Relaxed point defects in TiPt6Ga (P4/mmm)

Each is one defect in a periodic cell, named by the atoms that it adds and removes. Nearby atoms may have rearranged, and its site needn't be the most stable one. Unless it was free, the lattice is the bulk crystal's, which may come from another functional.

One interstitial C atom (CGa8Pt48Ti8), relaxed in r2SCAN with the lattice free:
65
Lattice="-7.8669 0 -7.8309 0 -7.8573 7.8309 15.7338 15.7146 15.6618" pbc="T T T"
Pt -5.898 -1.895 -3.912
Pt -3.924 1.932 -1.951
Pt -3.927 -1.976 -1.928
Pt -1.964 -0.004 -1.933
Pt -1.971 3.924 -1.933
Pt -5.898 -5.861 -0.007
Ti -3.926 -0.012 -0.007
Pt -1.969 1.953 -0.007
Pt -3.927 -1.976 1.913
Pt -0.005 -1.941 1.936
Pt -1.964 -0.004 1.918
Pt -0.001 1.967 1.913
Pt -0.001 5.882 1.913
Ga -3.92 -3.933 3.887
Ga -0.009 -3.933 3.929
Pt -1.964 -1.975 3.908
Ga -0.01 -0.004 3.908
Pt 1.969 1.886 3.897
Ga -0.009 3.924 3.887
Pt 1.969 5.962 3.897
Ga 3.947 11.782 3.929
Pt 1.969 3.924 5.74
Pt -0.001 -5.89 5.903
Pt -0.001 -1.976 5.903
Pt 1.969 -0.026 5.931
Pt -0.005 1.932 5.88
Pt 3.943 5.916 5.88
Pt 5.903 7.853 5.898
Pt 5.909 11.782 5.898
Ti 0.006 -3.933 7.824
Pt 1.969 -2.005 7.824
Ti -0.003 -0.012 7.824
Pt 1.969 1.885 7.824
C 1.969 3.924 7.824
Ti 4.056 3.924 7.824
Pt 5.898 5.895 7.824
Ti 3.941 7.86 7.824
Pt 5.907 9.811 7.824
Ti 7.749 11.782 7.824
Pt 1.969 -0.026 9.716
Pt 5.896 3.924 9.749
Pt 5.903 7.853 9.749
Pt 1.969 -3.933 9.779
Pt 3.943 1.932 9.767
Pt 3.943 5.916 9.767
Pt 7.862 9.79 9.767
Pt 9.836 11.782 9.907
Ga 3.948 -0.004 11.739
Pt 5.903 1.967 11.739
Pt 5.903 5.882 11.739
Ga 7.857 7.853 11.739
Pt 9.836 9.744 11.75
Pt 7.862 5.916 13.711
Pt 11.806 9.824 13.734
Pt 9.836 11.782 13.699
Pt 9.836 7.875 13.762
Pt 9.836 5.964 15.654
Ti 11.8 11.782 15.654
Pt 13.774 13.752 15.654
Pt 9.836 7.875 17.547
Pt 11.806 9.824 17.575
Pt 13.776 11.782 17.58
Ga 11.815 7.853 19.57
Pt 13.769 9.824 19.57
Ti 15.731 7.86 23.485

One interstitial B atom (BGa8Pt48Ti8), relaxed in r2SCAN with the lattice free:
65
Lattice="-7.863 0 -7.8551 0 -7.863 7.8551 -15.726 15.726 -15.7102" pbc="T T T"
Pt -21.638 15.649 -21.588
Ga -19.684 11.796 -19.632
Ga -19.625 15.691 -19.589
Pt -19.667 9.842 -17.626
Pt -17.71 11.809 -17.624
Pt -21.638 9.842 -15.781
Ti -15.734 7.883 -15.702
Pt -17.708 9.842 -15.707
Ti -15.734 11.801 -15.702
Pt -17.694 7.867 -13.78
Pt -15.737 9.842 -13.789
Pt -17.694 11.816 -13.78
Pt -15.75 13.761 -13.78
Pt -19.582 9.842 -13.733
Pt -17.707 5.91 -11.773
Pt -13.775 5.95 -11.763
Ga -15.729 7.888 -11.777
Ga -11.821 7.888 -11.777
Pt -13.775 9.842 -11.777
Ga -15.789 3.992 -11.734
Ga -11.762 3.992 -11.734
Pt -15.754 1.979 -9.766
Pt -11.797 1.979 -9.766
Pt -9.84 3.946 -9.769
Pt -13.775 3.957 -9.766
Pt -15.742 5.913 -9.769
Pt -11.808 5.913 -9.769
Pt -13.775 7.871 -9.771
Pt -9.847 7.875 -9.769
Pt -13.775 1.979 -7.857
Pt -9.842 1.979 -7.852
Ti -7.918 3.984 -7.875
Pt -13.775 5.912 -7.852
Ti -11.77 7.836 -7.875
Ti -11.816 0.02 -7.847
Ti -11.816 3.938 -7.847
Pt -9.844 5.91 -7.849
Pt -13.775 0.017 -5.934
Pt -9.856 0.004 -5.924
Pt -11.813 1.979 -5.934
Pt -7.968 1.979 -5.877
B -5.912 1.979 -5.889
Pt -13.775 3.941 -5.934
Pt -9.856 3.953 -5.924
Pt -5.912 4.035 -5.877
Pt -11.801 5.898 -5.924
Pt -7.887 5.922 -5.924
Ga -7.866 -3.93 -3.922
Pt -9.844 -1.953 -3.918
Pt -5.912 -1.993 -3.908
Ga -7.926 -0.035 -3.879
Pt -9.884 1.979 -3.908
Pt -5.912 1.979 -3.827
Pt -7.883 -5.884 -1.915
Pt -5.912 -3.913 -1.915
Pt -7.879 -1.956 -1.914
Pt -3.945 -1.956 -1.914
Pt -5.912 0 -1.911
Pt -1.977 0.012 -1.914
Ti -3.907 -3.879 -0.02
Pt -5.912 -1.955 0.003
Pt -1.981 -1.953 0.006
Ti -0.055 -0.027 -0.02
Pt -3.938 -1.941 1.931
Pt -1.941 -5.884 3.947

One interstitial N atom (Ga8NPt48Ti8), relaxed in r2SCAN with the lattice free:
65
Lattice="7.8312 0 7.8477 -7.8311 7.892 0 -15.6623 15.7839 15.6954" pbc="T T T"
Ti -3.902 3.934 0.021
Ti -7.811 7.89 0.104
Pt -3.934 5.875 1.959
Pt -5.872 7.89 2.674
Ga -0.056 4.001 3.949
Ga -11.687 11.78 3.949
Pt -5.872 7.89 5.618
Pt 3.923 1.965 5.944
Pt -3.909 5.924 5.944
Pt 0.002 5.907 5.911
Pt -7.835 9.856 5.944
Pt -9.787 11.836 5.913
Pt -1.916 7.89 5.983
Pt 1.96 3.96 6.094
Ti -3.91 7.89 7.84
Pt -5.872 9.742 7.83
Pt -13.703 13.93 7.83
Pt -1.935 5.892 7.86
Pt -9.808 9.888 7.86
Ti -11.733 11.846 7.869
Ti -7.842 11.826 7.869
Pt 1.96 3.895 9.675
Pt 0.022 5.875 9.807
Pt -1.924 7.89 9.75
Pt -7.835 9.847 9.77
Pt -3.908 9.847 9.77
Pt -9.787 11.836 9.805
Pt -11.74 13.825 9.77
Pt -13.703 15.782 9.85
Pt 1.96 5.533 11.83
Pt -1.951 9.83 11.779
Pt -5.872 9.99 11.766
Ga -7.887 11.78 11.797
Ga -11.687 11.893 11.797
Pt -9.782 13.842 11.779
Ga -15.649 15.782 11.76
Ga -11.756 15.782 11.76
Ga -0.184 7.89 11.889
Pt -13.703 15.782 13.562
Pt -3.915 9.874 13.759
Pt -11.746 13.799 13.759
Pt -7.835 13.816 13.792
Pt -9.827 15.782 13.831
Pt -15.66 17.766 13.759
Pt -17.618 19.728 13.761
Pt -5.872 11.82 13.942
Ti -0.002 7.89 15.688
Pt -9.808 13.784 15.708
Pt -13.703 17.723 15.65
Pt -17.597 17.78 15.708
Ti -15.673 19.738 15.717
Pt -21.534 21.734 15.65
Ti -11.763 15.782 15.799
N -13.703 15.782 16.389
Pt -5.872 11.886 17.523
Pt -7.835 13.825 17.618
Pt -9.819 15.782 17.598
Pt -15.641 17.797 17.655
Pt -11.765 17.797 17.655
Pt -17.618 19.728 17.652
Pt -5.872 13.683 19.614
Pt -9.792 17.722 19.627
Pt -17.623 21.734 19.627
Ga -11.559 15.782 19.737
Pt -13.703 18.139 19.678

One interstitial H atom (Ga8HPt48Ti8), relaxed in r2SCAN with the lattice free:
65
Lattice="7.8417 0.0035 7.8418 7.8382 -7.8382 0 -15.6755 15.6773 -15.6846" pbc="T T T"
Ti -11.755 11.757 -15.68
H -6.658 9.016 -12.82
Ga -11.755 11.757 -11.772
Pt -1.951 3.921 -9.789
Pt -3.915 5.885 -9.789
Pt -1.95 7.841 -9.769
Pt -5.878 7.85 -9.804
Pt -7.824 9.796 -9.804
Pt -7.833 13.724 -9.769
Pt -3.898 9.798 -9.72
Pt -5.876 11.776 -9.72
Pt -1.947 1.964 -7.863
Ti -3.913 3.923 -7.861
Pt -5.872 5.889 -7.863
Pt -1.957 5.879 -7.854
Ti -7.832 7.842 -7.852
Ti -3.918 7.84 -7.852
Ti -7.834 11.756 -7.852
Pt -5.89 9.784 -7.844
Pt -0.001 1.957 -5.92
Pt -1.955 3.917 -5.936
Pt -3.918 5.88 -5.936
Pt 0.003 5.889 -5.925
Pt -5.878 7.835 -5.92
Pt -1.947 7.839 -5.925
Pt -3.917 9.794 -5.927
Pt -5.88 11.757 -5.927
Ga 0.006 0.003 -3.93
Ga 3.906 0.002 -3.933
Pt 1.972 1.969 -3.928
Ga 0.004 3.903 -3.933
Ga -3.877 3.959 -3.936
Pt -1.989 5.846 -3.928
Pt 1.949 5.883 -3.933
Pt -1.953 9.785 -3.933
Ga -0.146 7.69 -3.812
Pt 5.876 -3.927 -1.924
Pt 3.914 -1.965 -1.924
Pt 1.962 -0.002 -1.942
Pt 5.865 -0.003 -1.917
Pt 0.001 1.959 -1.942
Pt 3.926 1.964 -1.93
Pt 1.966 3.923 -1.93
Pt -0.001 5.862 -1.917
Pt 5.883 -5.88 -0.002
Pt 1.961 -1.958 -0.002
Pt 5.877 -1.963 -0.003
Ti 3.927 0.007 -0.011
Pt 1.958 1.956 -0.021
Ti 0.009 3.925 -0.011
Pt 7.808 -5.828 1.885
Pt 5.868 -3.913 1.927
Pt 3.928 -1.972 1.927
Pt 7.843 -1.956 1.908
Pt 2.013 -0.032 1.885
Pt 5.885 0.003 1.908
Pt 3.941 1.968 1.884
Pt 1.97 3.938 1.884
Ga 7.835 -3.909 3.92
Pt 9.795 -1.976 3.914
Pt 5.896 -1.945 3.912
Ga 3.932 -0.005 3.92
Pt 5.865 1.954 3.914
Pt 9.951 -5.728 3.973
Ti 7.835 -0.005 7.82

One interstitial P atom (Ga8PPt48Ti8), relaxed in r2SCAN with the lattice free:
65
Lattice="-7.8628 7.8547 0 0 7.8547 -7.9549 -15.7257 15.7094 -15.9098" pbc="T T T"
Pt -21.62 27.487 -21.866
Ga -19.731 27.487 -19.97
Ga -15.828 23.52 -19.944
Ga -19.55 23.599 -19.944
Pt -17.687 25.506 -19.937
Pt -13.758 19.632 -18.105
Pt -17.712 19.632 -17.864
Pt -19.679 21.623 -17.88
Pt -15.735 21.59 -17.929
Pt -17.689 23.56 -17.896
Pt -19.643 25.529 -17.929
Pt -21.62 23.612 -17.703
Pt -13.758 17.795 -16.025
Ti -15.932 19.632 -16.033
Pt -13.758 21.47 -16.025
Pt -9.826 17.646 -15.947
Pt -17.689 21.619 -15.947
Ti -15.726 23.543 -15.94
Ti -19.652 23.577 -15.94
P -13.758 19.632 -14.743
Pt -13.758 15.719 -14.162
Pt -9.826 15.705 -14.013
Pt -15.698 17.728 -14.001
Pt -11.817 17.728 -14.001
Pt -17.719 19.632 -14.016
Pt -15.698 21.537 -14.001
Pt -19.665 21.612 -14.003
Pt -13.758 19.632 -12.614
Pt -9.824 13.759 -11.982
Pt -13.758 13.928 -11.984
Ga -11.687 15.665 -11.989
Ga -7.965 15.745 -11.989
Pt -9.829 17.651 -11.982
Ga -8.214 11.778 -11.861
Pt -13.758 17.148 -11.913
Pt -11.78 13.735 -9.974
Pt -9.803 11.778 -9.909
Pt -5.895 11.778 -9.916
Pt -7.836 13.768 -9.925
Pt -9.826 15.705 -9.942
Pt -15.699 17.642 -9.925
Pt -11.816 17.642 -9.925
Pt -13.758 15.653 -9.748
Ti -11.583 11.778 -8.078
Pt -1.963 9.791 -7.992
Pt -5.895 9.874 -7.975
Ti -7.826 11.778 -8.008
Ti -3.963 11.778 -8.008
Pt -5.895 13.681 -7.975
Pt -9.826 13.765 -7.992
Ti -11.789 15.688 -7.985
Pt -5.895 7.837 -6.207
Pt -1.963 7.85 -6.058
Pt -9.796 11.778 -6.061
Pt -7.85 9.798 -6.049
Pt -3.939 9.798 -6.049
Pt -11.817 13.682 -6.046
Pt -7.85 13.758 -6.049
Ga -7.784 11.778 -4.06
Pt -1.966 5.904 -4.027
Pt -5.895 6.408 -3.958
Pt -5.895 9.627 -4.029
Ga -3.575 3.923 -3.906
Pt -7.872 9.82 -2.019
Ti -7.863 7.867 -0.03

One interstitial O atom (Ga8OPt48Ti8), relaxed in r2SCAN with the lattice free:
65
Lattice="7.7289 0 7.9067 -7.7289 7.9559 0 -15.4577 15.9118 15.8134" pbc="T T T"
Pt -3.902 5.968 1.942
Pt 1.935 1.752 3.89
Pt -1.93 5.91 3.946
Pt -9.659 9.993 3.946
Pt -5.794 6.196 4.002
Ga -11.529 11.929 4.033
Pt 3.827 1.979 5.949
Pt -1.93 7.951 5.932
Pt -7.686 9.935 5.949
Pt -3.841 5.936 5.976
Pt -5.794 7.908 6.021
Pt -9.6 11.929 6.009
Pt 5.751 1.963 7.899
Ti 0.004 3.974 7.9
O 1.935 3.974 7.905
Pt -1.882 5.984 7.899
Ti -3.863 7.934 7.899
Pt -5.794 9.758 7.898
Pt -9.611 9.919 7.899
Ti -11.579 11.929 7.899
Pt 0.043 5.968 9.849
Pt -5.794 7.908 9.778
Pt -7.686 9.935 9.849
Pt -3.902 9.935 9.849
Pt -9.601 11.929 9.79
Pt -11.57 13.892 9.823
Pt -1.93 7.951 9.866
Pt -5.794 11.929 10.397
Ga -11.529 11.929 11.766
Pt -13.523 14.151 11.797
Ga -3.806 7.951 11.853
Ga -0.053 7.952 11.853
Pt -5.794 9.707 11.909
Ga -7.789 11.929 11.94
Pt -9.658 13.866 11.852
Pt -17.387 17.949 11.852
Pt -5.794 11.929 13.809
Pt -9.659 15.907 13.839
Pt -3.841 9.967 13.882
Pt -11.631 13.924 13.855
Pt -7.747 13.892 13.882
Pt -13.523 15.951 13.928
Pt -15.476 17.923 13.882
Pt -17.446 19.885 13.915
Pt -5.794 13.849 15.806
Pt -9.707 13.94 15.806
Ti -15.455 15.925 15.806
Ti -11.591 15.925 15.806
Ti -7.726 15.89 15.806
Pt -13.523 17.966 15.806
Ti -15.467 19.885 15.806
Pt -21.252 22.057 15.804
Pt -7.747 13.892 17.73
Pt -13.523 15.951 17.685
Pt -15.476 17.923 17.73
Pt -11.57 17.923 17.73
Pt -17.445 19.885 17.696
Pt -9.659 15.907 17.772
Pt -13.523 19.885 17.803
Ga -15.517 19.885 19.672
Ga -11.535 15.908 19.76
Ga -7.782 15.907 19.76
Pt -13.523 19.885 21.217
Pt -15.415 21.88 21.762
Ti -11.592 19.885 23.713

One interstitial He atom (Ga8HePt48Ti8), relaxed in r2SCAN with the lattice free:
65
Lattice="-7.8482 7.8452 0 0.0005 7.8457 -7.8763 -15.6965 15.6903 -15.7526" pbc="T T T"
Pt -17.588 21.688 -19.687
Ga -15.712 23.514 -19.687
Pt -17.651 25.486 -19.687
Ga -23.469 27.449 -19.687
Ga -19.615 27.45 -19.687
Pt -15.694 17.634 -17.665
Pt -11.777 17.657 -17.697
Pt -13.742 19.605 -17.681
Pt -15.693 21.575 -17.663
Pt -17.683 23.534 -17.651
Pt -17.624 19.604 -17.609
Pt -21.577 23.539 -17.636
Pt -13.724 17.635 -15.752
Pt -17.689 21.573 -15.752
Pt -9.839 17.636 -15.745
Ti -15.69 19.605 -15.742
Ti -11.786 19.605 -15.727
Pt -21.571 21.574 -15.747
Ti -19.626 23.527 -15.749
Ti -15.714 23.527 -15.748
Pt -13.729 15.669 -13.863
Pt -13.842 19.604 -13.904
Pt -9.834 15.676 -13.844
Pt -15.724 17.628 -13.845
Pt -11.812 17.679 -13.762
Pt -17.663 19.604 -13.821
Pt -19.626 21.552 -13.799
Pt -15.724 21.581 -13.846
Pt -13.746 13.741 -11.811
Pt -9.801 13.723 -11.811
Ga -11.79 15.689 -11.811
Ga -7.866 15.697 -11.811
Pt -13.882 17.462 -11.811
Pt -9.746 17.526 -11.811
Ga -15.681 19.604 -11.811
He -12.898 19.599 -11.811
Pt -3.963 9.834 -9.86
Pt -7.876 9.783 -9.776
Pt -9.815 11.759 -9.801
Pt -11.778 13.707 -9.822
Pt -7.876 13.736 -9.775
Pt -13.729 15.669 -9.758
Pt -9.834 15.676 -9.777
Pt -5.994 11.759 -9.717
Pt -5.876 9.79 -7.87
Pt -1.991 9.791 -7.876
Ti -7.842 11.759 -7.88
Ti -3.938 11.759 -7.894
Pt -13.723 13.728 -7.875
Pt -9.84 13.728 -7.869
Ti -11.778 15.682 -7.873
Ti -7.866 15.682 -7.873
Pt -5.881 7.848 -5.986
Pt -1.986 7.844 -5.97
Pt -7.846 9.789 -5.956
Pt -9.776 11.759 -6.012
Pt -7.845 13.73 -5.959
Pt -3.929 9.811 -5.924
Pt -5.893 11.76 -5.94
Pt -11.811 13.684 -5.883
Ga -3.231 3.921 -3.934
Pt -6.035 6.054 -3.934
Ga -3.942 7.83 -3.934
Pt -5.895 9.777 -3.934
Pt -3.963 5.839 -1.986

One interstitial F atom (FGa8Pt48Ti8), relaxed in r2SCAN with the lattice free:
65
Lattice="-7.8669 7.8401 0 0 7.8402 -7.909 -15.7338 15.6803 -15.8179" pbc="T T T"
Pt -17.712 25.475 -23.691
Ga -11.82 19.605 -19.755
Pt -17.565 21.554 -19.755
Pt -13.806 21.558 -19.755
Ga -15.804 23.511 -19.755
Ga -19.687 23.609 -19.755
Pt -11.82 17.636 -17.752
Pt -13.78 19.598 -17.754
Pt -15.731 17.636 -17.674
Pt -17.697 19.563 -17.715
Pt -19.687 21.555 -17.656
Pt -15.739 21.557 -17.706
Pt -21.649 23.51 -17.749
Pt -17.724 23.51 -17.749
Ti -11.82 15.702 -15.787
Pt -13.794 17.635 -15.82
Pt -9.845 17.635 -15.82
Ti -15.753 19.595 -15.801
Ti -11.82 19.578 -15.78
Pt -17.717 21.552 -15.797
Pt -13.789 21.552 -15.804
Ti -15.753 23.497 -15.801
Pt -11.82 17.53 -13.991
Pt -13.79 15.655 -13.883
Pt -9.849 15.655 -13.883
Pt -15.775 17.636 -13.928
Pt -13.809 19.563 -13.886
Pt -19.687 21.545 -13.853
Pt -15.767 21.557 -13.895
Pt -17.726 19.598 -13.847
Pt -9.834 13.718 -11.846
Pt -6.075 13.714 -11.846
Ga -11.82 15.639 -11.846
Pt -14.044 17.463 -11.846
Pt -17.698 17.646 -11.846
F -11.82 18.574 -11.846
Ga -15.729 19.556 -11.846
Pt -7.908 9.796 -9.765
Pt -5.942 11.723 -9.806
Pt -9.859 11.758 -9.845
Pt -11.82 13.705 -9.839
Pt -7.9 13.717 -9.797
Pt -13.79 15.655 -9.809
Pt -9.849 15.655 -9.809
Pt -3.953 9.69 -9.701
Ti -3.953 7.862 -7.905
Pt -5.927 9.795 -7.873
Ti -3.953 11.738 -7.912
Ti -7.886 11.754 -7.892
Pt -9.85 13.712 -7.895
Pt -5.922 13.712 -7.889
Ti -7.886 15.657 -7.892
Pt -7.865 9.796 -6.019
Pt -9.83 11.723 -5.977
Pt -11.82 13.715 -6.036
Pt -7.872 13.717 -5.986
Pt -5.915 7.83 -5.943
Pt -1.99 7.83 -5.943
Pt -3.953 9.796 -5.941
Pt -5.913 11.758 -5.938
Ga -3.953 4.676 -3.937
Ga -7.836 7.83 -3.937
Pt -9.595 9.623 -3.937
Pt -5.941 9.806 -3.937
Ga -7.91 11.716 -3.937

One interstitial S atom (Ga8Pt48STi8), relaxed in r2SCAN with the lattice free:
65
Lattice="7.8612 0 7.9088 7.8612 -7.9 0 15.7225 15.8 15.8175" pbc="T T T"
Pt 1.968 -0.054 1.783
Pt 5.919 -3.954 1.889
Pt 3.936 -1.992 1.891
Pt 9.829 -3.954 3.096
Pt 5.888 -1.971 3.911
Ga 4.012 -0.061 3.919
Pt 9.829 -3.954 5.817
Pt 11.789 -1.971 5.945
Pt 7.858 1.967 5.909
Pt 13.767 -3.954 5.956
Pt 9.829 0.02 6.102
Ti 11.779 -3.954 7.847
Ti 15.562 -3.954 7.839
Pt 9.829 1.964 7.817
Pt 13.775 -5.945 7.874
Pt 13.775 -1.964 7.874
Ti 7.857 -0.01 7.884
Ti 11.801 -0.01 7.884
S 9.829 3.946 8.854
Pt 9.829 7.945 9.692
Pt 15.73 -1.93 9.848
Pt 13.76 -0.004 9.795
Pt 11.789 1.922 9.848
Pt 15.722 1.983 9.799
Pt 13.738 3.946 9.798
Pt 11.789 5.97 9.848
Ga 15.646 0.052 11.827
Pt 17.69 1.846 11.82
Pt 13.77 1.962 11.82
Ga 15.782 3.946 11.801
Pt 13.77 5.929 11.82
Ga 15.646 7.839 11.827
Ga 11.873 7.952 11.827
Pt 17.69 -1.507 11.889
Ga 12.101 3.946 11.943
Pt 17.69 3.946 13.683
Pt 19.661 1.967 13.817
Pt 15.719 5.924 13.817
Pt 19.661 5.924 13.817
Pt 13.76 7.896 13.841
Pt 21.613 3.946 13.864
Pt 15.73 9.862 13.854
Pt 17.69 7.871 14.011
Ti 19.819 3.946 15.748
Pt 17.69 5.927 15.726
Pt 21.606 1.955 15.782
Pt 21.606 5.936 15.782
Ti 15.719 7.902 15.793
Ti 19.662 7.902 15.793
Pt 17.69 9.968 15.776
Ti 15.74 11.846 15.756
Pt 17.69 13.723 15.776
Pt 23.583 5.908 17.708
Pt 21.621 7.896 17.704
Pt 19.658 9.883 17.708
Pt 23.591 9.822 17.757
Pt 17.69 11.846 17.789
Pt 25.551 6.045 19.729
Pt 21.611 9.862 19.729
Ga 19.599 11.846 19.709
Pt 25.551 9.398 19.798
Ga 23.279 11.846 19.851
Pt 21.621 15.796 21.75
Pt 27.511 9.862 21.763
Pt 23.591 13.829 21.763
